Relaxed structures from a DFT study of interstitial Ni in GaAl7N8 (Cm)

They can include metastable forms and reference structures, such as a clean host or a free molecule. Learned potentials proposed many of the starting structures, and made any amorphous part.

A periodic cell (Al28Ga4N32Ni), relaxed in DD-RSH-CAM:
65
Lattice="-5.0094 -6.2314 -5.3961 5.0094 -6.2314 5.3961 -5.0098 -6.2314 5.3975" pbc="T T T"
Al -4.983 -7.793 -2.693
Al -7.514 -9.346 -1.801
N -4.368 -9.342 -1.84
Al -2.474 -9.349 -1.801
N -4.405 -6.234 -1.804
Al -2.503 -6.228 -1.807
Al -2.433 -3.135 -1.835
N -6.924 -12.452 0.008
N -1.92 -12.451 0
N -6.96 -9.349 -0.002
Ga -5.009 -9.332 -0.012
N -1.888 -9.345 -0.001
Al -4.997 -6.257 -0.005
N -1.954 -6.23 -0.006
N -1.861 -3.128 0.008
Al -5.044 -12.374 0.051
Al -7.519 -10.898 0.91
N -4.378 -10.887 0.924
Al -2.486 -10.899 0.898
N 0.619 -10.889 0.895
N -4.386 -7.762 0.908
Al -2.506 -7.792 0.884
N 0.622 -7.803 0.865
Al -2.478 -4.669 0.904
N 0.607 -4.643 0.926
N 0.629 -1.589 0.925
Al -0.036 -7.787 2.591
N -6.901 -14.017 2.711
Al -4.999 -14.001 2.74
N -1.865 -14.026 2.727
N -6.87 -10.93 2.687
Al -4.977 -10.904 2.702
N -1.894 -10.907 2.696
Al 0.008 -10.925 2.666
Al -4.979 -7.786 2.689
N -1.912 -7.793 2.679
N -1.894 -4.665 2.704
Al 0.004 -4.651 2.696
N 0.67 -9.387 3.369
N -4.407 -15.584 3.596
Al -2.477 -12.463 3.599
N -4.368 -12.444 3.578
Al -2.504 -9.352 3.582
N -4.403 -9.342 3.594
N -4.362 -6.244 3.559
Al -2.473 -6.231 3.591
N 0.601 -6.185 3.563
Al 2.526 -6.231 3.589
Ni 0.92 -7.981 4.603
Al -4.992 -15.586 5.391
N -1.892 -12.462 5.401
Ga -5.015 -12.443 5.383
N -2.013 -9.378 5.413
Al -4.976 -9.346 5.4
Ga -4.989 -6.241 5.386
Ga -0.125 -9.515 5.504
Al -2.493 -14.02 6.295
Al -2.532 -10.94 6.323
Al -2.492 -7.781 6.313
Al 2.559 -7.779 6.336
N 0.633 -10.998 6.353
N 0.65 -7.634 6.441
N -1.858 -14.012 8.074
N -1.878 -10.907 8.098
Al 0.018 -10.925 8.126

A periodic cell (Al28Ga4N32Ni, charge -1, net moment 1 μB), relaxed in DD-RSH-CAM:
65
Lattice="-5.0094 -6.2314 -5.3961 5.0094 -6.2314 5.3961 -5.0098 -6.2314 5.3975" pbc="T T T"
Al -4.975 -7.78 -2.691
Al -2.418 -3.126 -1.861
Al -7.501 -9.344 -1.793
N -4.366 -9.339 -1.85
Al -2.469 -9.348 -1.814
N -4.408 -6.215 -1.809
Al -2.507 -6.215 -1.809
N -6.914 -12.458 0.002
Al -5.019 -12.365 0.015
N -1.893 -12.438 -0.019
N -6.95 -9.347 0.005
Ga -5.004 -9.323 -0.019
N -1.878 -9.341 -0.009
Al -4.999 -6.256 -0.011
N -1.948 -6.229 -0.019
N -1.846 -3.122 -0.006
Al -7.512 -10.902 0.907
N -4.372 -10.865 0.898
Al -2.482 -10.899 0.887
N 0.628 -10.889 0.894
N -4.381 -7.768 0.894
Al -2.502 -7.786 0.874
N 0.623 -7.777 0.851
Al -2.48 -4.669 0.894
N 0.569 -4.662 0.923
N 0.609 -1.578 0.924
Al -0.018 -7.772 2.59
Al -5.006 -14.053 2.672
N -6.931 -13.996 2.713
N -1.847 -14.028 2.73
N -6.856 -10.932 2.677
Al -4.968 -10.914 2.677
N -1.888 -10.905 2.685
Al 0.023 -10.886 2.678
Al -4.969 -7.773 2.677
N -1.907 -7.787 2.668
N -1.884 -4.662 2.706
Al 0.003 -4.654 2.694
N 0.746 -9.326 3.24
N -4.374 -12.461 3.549
N -4.372 -15.584 3.638
Al -2.486 -12.465 3.584
Al -2.5 -9.352 3.576
N -4.41 -9.343 3.566
N -4.356 -6.24 3.564
Al -2.474 -6.228 3.584
N 0.606 -6.202 3.568
Al 2.518 -6.247 3.595
Ni 0.803 -8.225 4.714
Ga -5.023 -12.451 5.345
Al -4.976 -15.575 5.404
N -1.901 -12.466 5.393
N -2.155 -9.405 5.405
Al -4.954 -9.349 5.385
Ga -4.976 -6.228 5.378
Ga -0.292 -9.506 5.964
Al -2.497 -14.019 6.295
Al -2.58 -10.963 6.325
Al -2.516 -7.789 6.308
Al 2.609 -7.755 6.322
N 0.674 -11.109 6.388
N 0.775 -7.462 6.428
N -1.842 -13.996 8.068
N -1.913 -10.931 8.107
Al 0.008 -10.903 8.127

A periodic cell (Al28Ga4N32Ni, charge -2), relaxed in DD-RSH-CAM:
65
Lattice="-5.0094 -6.2314 -5.3961 5.0094 -6.2314 5.3961 -5.0098 -6.2314 5.3975" pbc="T T T"
Al -5.018 -7.834 -2.73
Al -2.616 -6.257 -1.889
N -4.482 -6.249 -1.863
Al -2.507 -9.37 -1.793
Al -2.49 -3.137 -1.789
N -4.396 -9.298 -1.722
N -2.233 -6.295 -0.079
N -1.971 -12.46 0.025
N -6.963 -9.364 -0.01
N -1.911 -9.36 0.015
Al 0.002 -9.34 0.02
Al -4.935 -6.247 -0.012
N -1.98 -3.076 0.026
Ga -0.018 -0.035 0.004
Al -5.021 -12.465 0.077
Ga -5.026 -9.335 0.066
Al -7.551 -10.913 0.874
Al -2.524 -10.904 0.922
N 0.584 -10.903 0.894
Al -2.514 -7.812 0.91
Al -2.505 -4.682 0.88
N 0.58 -1.617 0.883
N -4.415 -10.918 0.957
N -4.415 -7.76 0.965
N 0.69 -8.015 1.053
Ni 0.767 -6.201 1.252
N 0.864 -4.327 1.257
N -6.972 -10.917 2.645
N -6.937 -14.051 2.677
Al -5.021 -14.061 2.675
N -1.89 -14.052 2.699
N -1.898 -10.9 2.701
Al -0.011 -10.908 2.673
Al -4.983 -7.768 2.73
N -1.884 -7.796 2.704
N -1.902 -4.671 2.707
Al -5.027 -10.878 2.765
Al -0.002 -7.839 2.759
Al 0 -4.614 2.825
N -4.32 -12.54 3.357
N -4.41 -15.584 3.611
Al -2.518 -15.575 3.596
Al -2.476 -12.485 3.599
N 0.624 -9.395 3.587
N -4.351 -9.28 3.561
Al -2.497 -9.345 3.592
N -4.351 -6.228 3.581
Al -2.466 -6.244 3.6
Al 2.502 -6.245 3.615
N 0.595 -6.24 3.7
Ga -5.376 -11.958 4.918
N -1.829 -12.473 5.387
Al -5.036 -9.52 5.365
Ga 0.025 -9.366 5.402
N -1.901 -9.348 5.373
N -1.917 -6.25 5.408
Al -2.465 -14.04 6.323
Al -2.547 -7.836 6.278
N 0.593 -7.787 6.313
Al 2.482 -7.782 6.32
Al -2.381 -10.884 6.358
N 0.605 -10.942 6.351
N -1.864 -14.032 8.141
Al 0.044 -10.919 8.138
N -1.815 -10.93 8.177

A periodic cell (Al28Ga4N32Ni, charge +1, net moment 1 μB), relaxed in HSE06:
65
Lattice="-5.0094 -6.2314 -5.3961 5.0094 -6.2314 5.3961 -5.0098 -6.2314 5.3975" pbc="T T T"
Al -4.97 -7.802 -2.666
Al -2.386 -3.203 -1.91
Al -7.518 -9.366 -1.781
N -4.375 -9.368 -1.826
Al -2.485 -9.343 -1.797
N -4.41 -6.231 -1.795
Al -2.513 -6.245 -1.801
N -6.962 -9.357 0.009
Ga -5.015 -9.344 0.001
N -1.896 -9.349 -0.001
Al -5.004 -6.237 0.003
N -1.956 -6.22 -0.005
Ga -0.011 -6.222 -0.004
N -1.948 -3.075 -0.018
Al -0.006 -3.106 -0.001
Al -5.064 -12.411 0.056
Al -7.522 -10.918 0.889
N -4.385 -10.92 0.921
Al -2.495 -10.898 0.9
N 0.612 -10.887 0.913
N -4.387 -7.761 0.902
Al -2.506 -7.791 0.881
N 0.615 -7.817 0.89
Al -2.506 -4.662 0.896
N 0.592 -4.636 0.922
N 0.595 -1.59 0.93
Al -0.057 -7.811 2.613
N -6.915 -14.021 2.708
Al -5.016 -14.019 2.746
N -6.867 -10.973 2.661
Al -4.97 -10.926 2.697
N -1.904 -10.905 2.7
Al -0.005 -10.93 2.683
Al -4.98 -7.79 2.678
N -1.925 -7.796 2.686
N -1.9 -4.673 2.695
Al -0.001 -4.674 2.703
N -1.854 -14.027 2.793
N 0.626 -9.382 3.507
Al 2.593 -6.167 3.529
N -4.408 -15.582 3.604
N -4.375 -12.465 3.578
Al -2.485 -12.45 3.623
N -4.434 -9.351 3.596
Al -2.528 -9.351 3.58
N -4.394 -6.234 3.553
Al -2.498 -6.232 3.584
N 0.593 -6.247 3.592
Ni 1.404 -7.846 4.539
Al -5.002 -15.59 5.395
N -1.901 -12.448 5.411
Ga -0.08 -9.413 5.438
N -1.986 -9.343 5.387
Ga -5 -6.237 5.389
N -1.926 -6.242 5.391
N 3.061 -6.236 5.392
Al -2.498 -14.016 6.285
Al -2.527 -10.904 6.294
N 0.616 -10.944 6.318
Al -2.517 -7.788 6.312
N 0.607 -7.74 6.394
Al 2.597 -7.76 6.456
N -1.864 -14.018 8.061
N -1.872 -10.87 8.069
Al 0.028 -10.897 8.097

A periodic cell (Al28Ga4N32Ni, charge +1, net moment 1 μB), relaxed in DD-RSH-CAM:
65
Lattice="-5.0094 -6.2314 -5.3961 5.0094 -6.2314 5.3961 -5.0098 -6.2314 5.3975" pbc="T T T"
Al -4.968 -7.801 -2.664
Al -2.385 -3.211 -1.913
Al -7.516 -9.361 -1.776
N -4.374 -9.368 -1.83
Al -2.484 -9.339 -1.795
N -4.408 -6.231 -1.795
Al -2.511 -6.25 -1.802
N -6.964 -9.362 0.014
Ga -5.013 -9.343 -0.001
N -1.899 -9.348 0.002
Al -5.004 -6.235 0.004
N -1.956 -6.221 -0.006
Ga -0.008 -6.222 -0.006
N -1.949 -3.081 -0.018
Al -0.005 -3.109 -0.001
Al -5.066 -12.416 0.051
Al -7.529 -10.921 0.89
N -4.393 -10.924 0.921
Al -2.504 -10.897 0.899
N 0.605 -10.886 0.916
N -4.394 -7.759 0.908
Al -2.512 -7.787 0.883
N 0.61 -7.819 0.893
Al -2.508 -4.666 0.899
N 0.596 -4.635 0.922
N 0.592 -1.592 0.929
Al -0.056 -7.812 2.619
N -6.913 -14.023 2.704
Al -5.015 -14.02 2.74
N -6.868 -10.975 2.66
Al -4.972 -10.931 2.698
N -1.907 -10.909 2.697
Al -0.007 -10.927 2.689
Al -4.985 -7.786 2.684
N -1.925 -7.801 2.685
N -1.9 -4.668 2.698
Al -0.001 -4.674 2.702
N -1.852 -14.025 2.791
N 0.62 -9.379 3.513
Al 2.595 -6.154 3.526
N -4.405 -15.581 3.604
N -4.371 -12.469 3.573
Al -2.482 -12.451 3.628
N -4.436 -9.352 3.594
Al -2.529 -9.355 3.579
N -4.392 -6.231 3.552
Al -2.497 -6.234 3.578
N 0.592 -6.245 3.591
Ni 1.473 -7.839 4.535
Al -5.003 -15.589 5.394
N -1.903 -12.45 5.417
Ga -0.073 -9.405 5.431
N -1.986 -9.34 5.385
Ga -5.003 -6.236 5.389
N -1.93 -6.241 5.387
N 3.053 -6.237 5.394
Al -2.504 -14.02 6.284
Al -2.523 -10.899 6.293
N 0.615 -10.942 6.317
Al -2.521 -7.788 6.312
N 0.604 -7.744 6.386
Al 2.601 -7.763 6.461
N -1.873 -14.018 8.066
N -1.871 -10.863 8.068
Al 0.028 -10.895 8.095

A periodic cell (Al28Ga4N32Ni, charge +2, net moment 2 μB), relaxed in DD-RSH-CAM:
65
Lattice="-5.0094 -6.2314 -5.3961 5.0094 -6.2314 5.3961 -5.0098 -6.2314 5.3975" pbc="T T T"
Al -5.056 -7.789 -2.678
Al -7.5 -9.381 -1.79
Al -2.514 -9.356 -1.801
N -4.407 -9.347 -1.839
N -4.474 -6.23 -1.784
Al -2.608 -6.231 -1.723
N -6.898 -12.462 0.032
Ga -0.047 -12.461 0
N -1.947 -9.35 0.002
Al -0.042 -9.369 0.028
N -6.981 -9.34 0.002
Ga -5.042 -9.339 0
N -1.991 -6.231 0.019
Ga -0.049 -6.23 -0.004
N -1.946 -3.112 0.002
Al -0.042 -3.091 0.028
N -4.46 -10.974 0.943
Al -2.524 -10.908 0.905
N 0.558 -10.884 0.944
Al -7.604 -10.844 0.877
N -4.421 -7.763 0.926
Al -2.531 -7.792 0.918
N 0.587 -7.828 0.878
Al -2.531 -4.669 0.918
N 0.588 -4.632 0.878
N 0.558 -1.576 0.944
Ni -5.853 -12.462 1.797
Al -0.006 -7.807 2.648
Al -0.006 -4.653 2.648
N -6.893 -13.993 2.695
N -1.957 -14.034 2.706
N -6.893 -10.932 2.695
N -1.957 -10.891 2.705
Al -0.047 -10.902 2.718
Al -5.021 -7.752 2.701
N -1.897 -7.781 2.704
N -1.897 -4.681 2.704
Al -4.894 -14.199 2.807
Al -4.894 -10.724 2.807
N -4.456 -12.461 3.508
N 0.629 -6.23 3.467
Al 2.524 -6.231 3.543
Al -2.513 -12.462 3.591
Al -2.491 -9.312 3.606
N 0.602 -9.344 3.557
Al 2.496 -9.337 3.595
N -4.395 -6.23 3.58
Al -2.5 -6.231 3.589
N -4.391 -15.68 3.657
N -4.391 -9.243 3.657
Al 0.131 -6.23 5.183
N -1.945 -12.462 5.39
Al -0.038 -12.461 5.417
N -1.972 -9.353 5.398
Ga -0.032 -9.352 5.396
N 2.997 -6.231 5.376
Al -2.529 -14.012 6.29
Al -2.528 -10.912 6.289
N 0.588 -10.928 6.323
Al -2.595 -7.849 6.273
Al 2.485 -7.785 6.301
N 0.549 -7.716 6.339
N -1.905 -14.031 8.082
N -1.905 -10.894 8.082
Al -0.011 -10.939 8.097

A periodic cell (Al28Ga4N32Ni, charge -1, atomic moments summing to 0.6 μB), relaxed in r2SCAN:
65
Lattice="-5.0094 -6.2314 -5.3961 5.0094 -6.2314 5.3961 -5.0098 -6.2314 5.3975" pbc="T T T"
Al -4.969 -7.797 -2.724
Al -2.474 -9.352 -1.812
N -4.355 -9.333 -1.836
N -4.4 -6.234 -1.832
Al -2.491 -6.225 -1.829
Al -2.488 -3.106 -1.818
Al -4.982 -12.463 0.013
Al -0.018 -9.453 0.005
N -6.899 -9.378 -0.019
Ga -4.975 -9.354 -0.019
N -1.911 -9.36 0.002
Al -4.953 -6.23 -0.02
N -2.131 -6.18 -0.002
N -1.902 -3.111 -0.01
Ga -0.267 -6.082 0.584
Al -7.494 -10.911 0.886
N -4.381 -10.923 0.906
Al -2.503 -10.913 0.913
N 0.636 -10.948 0.897
N -4.393 -7.766 0.918
Al -2.507 -7.794 0.906
Al -2.568 -4.617 0.922
N 0.63 -1.581 0.888
N 0.769 -8.13 1.047
N 0.683 -4.461 0.986
Al -5.034 -14.039 2.603
N -6.921 -14.026 2.667
N -1.84 -14.041 2.669
N -6.903 -10.898 2.683
Al -4.999 -10.91 2.686
N -1.852 -10.885 2.686
Al 0.037 -10.898 2.677
Al -4.974 -7.796 2.698
N -1.916 -7.805 2.709
Al 0.002 -7.757 2.685
Al 0.012 -4.671 2.731
N -1.905 -4.647 2.705
N -4.295 -12.467 3.281
N -4.366 -6.238 3.544
N -4.399 -15.616 3.562
Al -2.492 -15.557 3.596
Al -2.434 -12.462 3.552
N -4.406 -9.354 3.586
Al -2.505 -9.361 3.583
N 0.634 -9.349 3.554
Al -2.473 -6.224 3.583
N 0.633 -6.224 3.64
Al 2.516 -6.235 3.595
Ni -4.214 -13.623 4.718
N -1.843 -12.451 5.394
Ga -0.014 -9.357 5.352
Al -5.004 -9.319 5.377
N -1.951 -9.348 5.376
Ga -5.012 -6.257 5.374
N -1.88 -6.237 5.385
N 3.061 -6.233 5.395
Al -2.406 -14.054 6.309
Al -2.474 -10.908 6.291
N 0.578 -10.922 6.315
Al -2.501 -7.79 6.269
N 0.625 -7.795 6.258
Al 2.514 -7.792 6.296
N -1.846 -14.01 8.117
N -1.882 -10.916 8.101
Al 0.005 -10.924 8.086
